Relaxed crystal structures

CdInSbS (R3m), relaxed in r2SCAN+rVV10:
{"group": "R3m", "cell": {"a": 4.421, "c": 21.256}, "sites": [["Cd", "3a", 0, 0, 0], ["In", "3a", 0, 0, 0.4879], ["Sb", "3a", 0, 0, 0.869], ["S", "3a", 0, 0, 0.3689]]}
